Relaxed surfaces of Li2Co5O10 (C2/m)

Miller indices refer to the conventional cell with roughly a = 4.8 Å, b = 14.0 Å, c = 5.1 Å, beta = 108.7°. A slab's termination, or an adsorbate's site, needn't be the most stable one. Unless it was free, the lattice is the bulk crystal's, which may come from another functional.

A (001) slab with O added as an adsorbate (20 Co, 8 Li and 41 O atoms, net moment 5.9 μB), relaxed in RPBE with the first 46 atoms held:
69
Lattice="4.8892 0 0 0 14.2996 0 0 0 24.229" pbc="T T F"
Li 3.25 1.426 6.233
Li 0.805 8.575 6.233
O 4.048 0.027 7.328
O 1.631 1.438 7.333
O 4.059 2.821 7.317
O 1.604 7.177 7.328
O 4.076 8.588 7.333
O 1.615 9.971 7.317
O 1.637 4.295 7.361
O 4.064 5.72 7.363
O 4.082 11.445 7.361
O 1.619 12.869 7.363
Co 4.873 1.426 8.344
Co 2.431 2.879 8.317
Co 4.887 4.283 8.267
Co 2.431 5.723 8.291
Co 4.863 7.137 8.325
Co 2.428 8.576 8.344
Co 4.875 10.029 8.317
Co 2.443 11.433 8.267
Co 4.876 12.873 8.291
Co 2.418 14.287 8.325
O 3.22 1.435 9.284
O 0.811 2.844 9.288
O 3.26 4.321 9.266
O 0.764 5.697 9.264
O 3.25 7.148 9.298
O 0.775 8.585 9.284
O 3.256 9.994 9.288
O 0.816 11.471 9.266
O 3.208 12.847 9.264
O 0.806 14.298 9.298
Li 4.156 5.335 10.846
Li 1.711 12.485 10.846
Li 1.702 1.814 10.883
Li 4.147 8.964 10.883
O 2.608 0.002 12.431
O 0.158 4.306 12.441
O 2.638 5.715 12.444
O 0.163 7.152 12.431
O 2.602 11.456 12.441
O 0.193 12.865 12.444
O 0.205 1.453 12.465
O 2.598 2.829 12.463
O 2.65 8.603 12.465
O 0.153 9.979 12.463
Co 3.394 1.442 13.427
Co 3.425 4.268 13.414
Co 0.985 5.726 13.386
Co 3.44 7.16 13.406
Co 0.984 8.55 13.433
Co 1.026 11.352 13.433
Co 3.469 12.837 13.368
Co 0.939 0.09 13.481
Co 0.962 2.901 13.45
Co 3.427 10.003 13.463
O 4.149 0.023 14.387
O 1.77 1.527 14.372
O 4.213 2.858 14.376
O 1.797 4.342 14.417
O 4.227 5.71 14.398
O 1.814 7.113 14.409
O 4.244 8.572 14.372
O 1.786 9.925 14.376
O 4.315 11.445 14.41
O 2.086 12.395 14.652
O 1.407 13.514 15.143
Li 2.621 5.725 15.507
Li 4.497 12.923 15.673

A (001) slab with O added as an adsorbate (20 Co, 8 Li and 41 O atoms, net moment 0.2 μB), relaxed in RPBE with the first 46 atoms held:
69
Lattice="4.8892 0 0 0 14.2996 0 0 0 24.229" pbc="T T F"
Li 3.25 1.426 6.233
Li 0.805 8.575 6.233
O 4.048 0.027 7.328
O 1.631 1.438 7.333
O 4.059 2.821 7.317
O 1.604 7.177 7.328
O 4.076 8.588 7.333
O 1.615 9.971 7.317
O 1.637 4.295 7.361
O 4.064 5.72 7.363
O 4.082 11.445 7.361
O 1.619 12.869 7.363
Co 4.873 1.426 8.344
Co 2.431 2.879 8.317
Co 4.887 4.283 8.267
Co 2.431 5.723 8.291
Co 4.863 7.137 8.325
Co 2.428 8.576 8.344
Co 4.875 10.029 8.317
Co 2.443 11.433 8.267
Co 4.876 12.873 8.291
Co 2.418 14.287 8.325
O 3.22 1.435 9.284
O 0.811 2.844 9.288
O 3.26 4.321 9.266
O 0.764 5.697 9.264
O 3.25 7.148 9.298
O 0.775 8.585 9.284
O 3.256 9.994 9.288
O 0.816 11.471 9.266
O 3.208 12.847 9.264
O 0.806 14.298 9.298
Li 4.156 5.335 10.846
Li 1.711 12.485 10.846
Li 1.702 1.814 10.883
Li 4.147 8.964 10.883
O 2.608 0.002 12.431
O 0.158 4.306 12.441
O 2.638 5.715 12.444
O 0.163 7.152 12.431
O 2.602 11.456 12.441
O 0.193 12.865 12.444
O 0.205 1.453 12.465
O 2.598 2.829 12.463
O 2.65 8.603 12.465
O 0.153 9.979 12.463
Co 0.985 0.028 13.412
Co 3.425 1.428 13.439
Co 3.426 4.272 13.412
Co 0.985 5.724 13.384
Co 3.439 7.162 13.404
Co 0.98 8.572 13.439
Co 0.972 11.405 13.419
Co 3.459 12.874 13.377
Co 0.969 2.871 13.462
Co 3.415 10.016 13.462
O 1.788 1.437 14.358
O 4.218 2.856 14.367
O 1.799 4.33 14.411
O 4.226 5.712 14.394
O 1.81 7.122 14.4
O 4.236 8.58 14.366
O 1.771 9.998 14.359
O 4.241 11.477 14.407
O 1.802 12.86 14.428
O 4.254 14.275 14.397
Li 2.61 5.728 15.509
O 1.758 12.862 15.829
Li 4.608 12.878 15.814

A (001) slab (20 Co, 8 Li and 40 O atoms), relaxed in RPBE with the first 46 atoms held:
68
Lattice="4.8892 0 0 0 14.2996 0 0 0 24.229" pbc="T T F"
Li 3.25 1.426 6.233
Li 0.805 8.575 6.233
O 4.048 0.027 7.328
O 1.631 1.438 7.333
O 4.059 2.821 7.317
O 1.604 7.177 7.328
O 4.076 8.588 7.333
O 1.615 9.971 7.317
O 1.637 4.295 7.361
O 4.064 5.72 7.363
O 4.082 11.445 7.361
O 1.619 12.869 7.363
Co 4.873 1.426 8.344
Co 2.431 2.879 8.317
Co 4.887 4.283 8.267
Co 2.431 5.723 8.291
Co 4.863 7.137 8.325
Co 2.428 8.576 8.344
Co 4.875 10.029 8.317
Co 2.443 11.433 8.267
Co 4.876 12.873 8.291
Co 2.418 14.287 8.325
O 3.22 1.435 9.284
O 0.811 2.844 9.288
O 3.26 4.321 9.266
O 0.764 5.697 9.264
O 3.25 7.148 9.298
O 0.775 8.585 9.284
O 3.256 9.994 9.288
O 0.816 11.471 9.266
O 3.208 12.847 9.264
O 0.806 14.298 9.298
Li 4.156 5.335 10.846
Li 1.711 12.485 10.846
Li 1.702 1.814 10.883
Li 4.147 8.964 10.883
O 2.608 0.002 12.431
O 0.158 4.306 12.441
O 2.638 5.715 12.444
O 0.163 7.152 12.431
O 2.602 11.456 12.441
O 0.193 12.865 12.444
O 0.205 1.453 12.465
O 2.598 2.829 12.463
O 2.65 8.603 12.465
O 0.153 9.979 12.463
Co 0.995 0.013 13.404
Co 3.427 1.427 13.437
Co 3.427 4.271 13.411
Co 0.985 5.724 13.385
Co 3.44 7.163 13.404
Co 0.983 8.577 13.437
Co 0.982 11.421 13.411
Co 3.429 12.874 13.385
Co 0.971 2.867 13.461
Co 3.416 10.017 13.461
O 1.794 1.432 14.365
O 4.221 2.855 14.368
O 1.799 4.329 14.412
O 4.227 5.712 14.395
O 1.81 7.124 14.402
O 4.239 8.582 14.365
O 1.776 10.004 14.367
O 4.243 11.478 14.412
O 1.781 12.862 14.395
O 4.255 14.274 14.402
Li 2.61 5.727 15.495
Li 0.164 12.877 15.494

A (001) slab with Cl added as an adsorbate (1 Cl, 20 Co, 8 Li and 40 O atoms, net moment 0.1 μB), relaxed in RPBE with the first 46 atoms held:
69
Lattice="4.8892 0 0 0 14.2996 0 0 0 24.229" pbc="T T F"
Li 3.25 1.426 6.233
Li 0.805 8.575 6.233
O 4.048 0.027 7.328
O 1.631 1.438 7.333
O 4.059 2.821 7.317
O 1.604 7.177 7.328
O 4.076 8.588 7.333
O 1.615 9.971 7.317
O 1.637 4.295 7.361
O 4.064 5.72 7.363
O 4.082 11.445 7.361
O 1.619 12.869 7.363
Co 4.873 1.426 8.344
Co 2.431 2.879 8.317
Co 4.887 4.283 8.267
Co 2.431 5.723 8.291
Co 4.863 7.137 8.325
Co 2.428 8.576 8.344
Co 4.875 10.029 8.317
Co 2.443 11.433 8.267
Co 4.876 12.873 8.291
Co 2.418 14.287 8.325
O 3.22 1.435 9.284
O 0.811 2.844 9.288
O 3.26 4.321 9.266
O 0.764 5.697 9.264
O 3.25 7.148 9.298
O 0.775 8.585 9.284
O 3.256 9.994 9.288
O 0.816 11.471 9.266
O 3.208 12.847 9.264
O 0.806 14.298 9.298
Li 4.156 5.335 10.846
Li 1.711 12.485 10.846
Li 1.702 1.814 10.883
Li 4.147 8.964 10.883
O 2.608 0.002 12.431
O 0.158 4.306 12.441
O 2.638 5.715 12.444
O 0.163 7.152 12.431
O 2.602 11.456 12.441
O 0.193 12.865 12.444
O 0.205 1.453 12.465
O 2.598 2.829 12.463
O 2.65 8.603 12.465
O 0.153 9.979 12.463
Co 3.435 1.421 13.431
Co 3.428 4.27 13.413
Co 0.987 5.723 13.387
Co 3.441 7.165 13.404
Co 0.988 8.581 13.437
Co 0.972 11.436 13.449
Co 3.436 12.872 13.416
Co 0.986 14.295 13.432
Co 0.972 2.867 13.466
Co 3.415 10.023 13.462
O 1.8 1.426 14.331
O 1.802 12.866 14.331
O 4.221 2.85 14.372
O 1.804 4.33 14.41
O 4.226 5.712 14.391
O 1.813 7.122 14.397
O 4.243 8.582 14.36
O 1.776 10.007 14.365
O 4.224 11.458 14.364
O 4.239 14.297 14.417
Li 2.611 5.725 15.552
Li 4.255 0.125 16.473
Cl 1.824 0.276 17.177

A (001) slab with Cl added as an adsorbate (1 Cl, 20 Co, 8 Li and 40 O atoms, net moment 0.4 μB), relaxed in RPBE with the first 46 atoms held:
69
Lattice="4.8892 0 0 0 14.2996 0 0 0 24.229" pbc="T T F"
Li 3.25 1.426 6.233
Li 0.805 8.575 6.233
O 4.048 0.027 7.328
O 1.631 1.438 7.333
O 4.059 2.821 7.317
O 1.604 7.177 7.328
O 4.076 8.588 7.333
O 1.615 9.971 7.317
O 1.637 4.295 7.361
O 4.064 5.72 7.363
O 4.082 11.445 7.361
O 1.619 12.869 7.363
Co 4.873 1.426 8.344
Co 2.431 2.879 8.317
Co 4.887 4.283 8.267
Co 2.431 5.723 8.291
Co 4.863 7.137 8.325
Co 2.428 8.576 8.344
Co 4.875 10.029 8.317
Co 2.443 11.433 8.267
Co 4.876 12.873 8.291
Co 2.418 14.287 8.325
O 3.22 1.435 9.284
O 0.811 2.844 9.288
O 3.26 4.321 9.266
O 0.764 5.697 9.264
O 3.25 7.148 9.298
O 0.775 8.585 9.284
O 3.256 9.994 9.288
O 0.816 11.471 9.266
O 3.208 12.847 9.264
O 0.806 14.298 9.298
Li 4.156 5.335 10.846
Li 1.711 12.485 10.846
Li 1.702 1.814 10.883
Li 4.147 8.964 10.883
O 2.608 0.002 12.431
O 0.158 4.306 12.441
O 2.638 5.715 12.444
O 0.163 7.152 12.431
O 2.602 11.456 12.441
O 0.193 12.865 12.444
O 0.205 1.453 12.465
O 2.598 2.829 12.463
O 2.65 8.603 12.465
O 0.153 9.979 12.463
Co 0.992 0 13.437
Co 3.423 1.423 13.441
Co 3.428 4.269 13.412
Co 0.987 5.724 13.386
Co 3.44 7.165 13.405
Co 0.987 8.581 13.437
Co 0.981 11.435 13.442
Co 3.434 12.874 13.413
Co 0.975 2.864 13.462
Co 3.41 10.019 13.466
O 4.233 11.46 14.327
O 4.242 14.292 14.322
O 1.791 1.43 14.372
O 4.225 2.853 14.362
O 1.802 4.331 14.409
O 4.225 5.713 14.39
O 1.812 7.122 14.398
O 4.244 8.582 14.361
O 1.773 10.007 14.378
O 1.8 12.861 14.413
Li 2.609 5.728 15.545
Li 1.839 12.805 16.478
Cl 4.293 12.782 17.177

A (001) slab with Cl added as an adsorbate (1 Cl, 20 Co, 8 Li and 40 O atoms), relaxed in RPBE with the first 46 atoms held:
69
Lattice="4.8892 0 0 0 14.2996 0 0 0 24.229" pbc="T T F"
Li 3.25 1.426 6.233
Li 0.805 8.575 6.233
O 4.048 0.027 7.328
O 1.631 1.438 7.333
O 4.059 2.821 7.317
O 1.604 7.177 7.328
O 4.076 8.588 7.333
O 1.615 9.971 7.317
O 1.637 4.295 7.361
O 4.064 5.72 7.363
O 4.082 11.445 7.361
O 1.619 12.869 7.363
Co 4.873 1.426 8.344
Co 2.431 2.879 8.317
Co 4.887 4.283 8.267
Co 2.431 5.723 8.291
Co 4.863 7.137 8.325
Co 2.428 8.576 8.344
Co 4.875 10.029 8.317
Co 2.443 11.433 8.267
Co 4.876 12.873 8.291
Co 2.418 14.287 8.325
O 3.22 1.435 9.284
O 0.811 2.844 9.288
O 3.26 4.321 9.266
O 0.764 5.697 9.264
O 3.25 7.148 9.298
O 0.775 8.585 9.284
O 3.256 9.994 9.288
O 0.816 11.471 9.266
O 3.208 12.847 9.264
O 0.806 14.298 9.298
Li 4.156 5.335 10.846
Li 1.711 12.485 10.846
Li 1.702 1.814 10.883
Li 4.147 8.964 10.883
O 2.608 0.002 12.431
O 0.158 4.306 12.441
O 2.638 5.715 12.444
O 0.163 7.152 12.431
O 2.602 11.456 12.441
O 0.193 12.865 12.444
O 0.205 1.453 12.465
O 2.598 2.829 12.463
O 2.65 8.603 12.465
O 0.153 9.979 12.463
Co 3.43 1.419 13.407
Co 0.981 2.875 13.427
Co 3.427 4.29 13.429
Co 0.988 5.732 13.415
Co 3.43 7.156 13.44
Co 0.986 8.578 13.436
Co 0.973 11.431 13.447
Co 3.433 12.872 13.425
Co 0.992 14.29 13.414
Co 3.419 10.017 13.463
O 4.245 5.713 14.347
O 1.79 7.147 14.35
O 1.798 12.864 14.344
O 4.258 0.024 14.399
O 1.779 1.435 14.395
O 4.233 2.833 14.371
O 1.797 4.304 14.414
O 4.242 8.583 14.364
O 1.778 10.005 14.364
O 4.224 11.455 14.355
Li 0.146 1.401 15.81
Li 1.973 3.98 16.342
Cl 0.365 2.916 17.485

A (001) slab (20 Co, 8 Li and 40 O atoms), relaxed in RPBE with the first 46 atoms held:
68
Lattice="4.8892 0 0 0 14.2996 0 0 0 24.229" pbc="T T F"
Li 3.25 1.426 6.233
Li 0.805 8.575 6.233
O 4.048 0.027 7.328
O 1.631 1.438 7.333
O 4.059 2.821 7.317
O 1.604 7.177 7.328
O 4.076 8.588 7.333
O 1.615 9.971 7.317
O 1.637 4.295 7.361
O 4.064 5.72 7.363
O 4.082 11.445 7.361
O 1.619 12.869 7.363
Co 4.873 1.426 8.344
Co 2.431 2.879 8.317
Co 4.887 4.283 8.267
Co 2.431 5.723 8.291
Co 4.863 7.137 8.325
Co 2.428 8.576 8.344
Co 4.875 10.029 8.317
Co 2.443 11.433 8.267
Co 4.876 12.873 8.291
Co 2.418 14.287 8.325
O 3.22 1.435 9.284
O 0.811 2.844 9.288
O 3.26 4.321 9.266
O 0.764 5.697 9.264
O 3.25 7.148 9.298
O 0.775 8.585 9.284
O 3.256 9.994 9.288
O 0.816 11.471 9.266
O 3.208 12.847 9.264
O 0.806 14.298 9.298
Li 4.156 5.335 10.846
Li 1.711 12.485 10.846
Li 1.702 1.814 10.883
Li 4.147 8.964 10.883
O 2.608 0.002 12.431
O 0.158 4.306 12.441
O 2.638 5.715 12.444
O 0.163 7.152 12.431
O 2.602 11.456 12.441
O 0.193 12.865 12.444
O 0.205 1.453 12.465
O 2.598 2.829 12.463
O 2.65 8.603 12.465
O 0.153 9.979 12.463
Co 3.429 1.419 13.4
Co 0.982 2.878 13.429
Co 3.426 4.276 13.415
Co 0.983 5.73 13.387
Co 3.441 7.171 13.401
Co 0.985 8.584 13.434
Co 0.969 11.433 13.447
Co 3.43 12.864 13.42
Co 0.996 14.282 13.401
Co 3.414 10.021 13.461
O 1.795 12.862 14.349
O 4.253 0.011 14.399
O 1.782 1.432 14.411
O 4.243 2.828 14.423
O 1.8 4.333 14.417
O 4.226 5.715 14.395
O 1.808 7.133 14.398
O 4.241 8.583 14.365
O 1.774 10.007 14.369
O 4.222 11.454 14.363
Li 0.167 1.38 15.482
Li 2.61 5.768 15.48
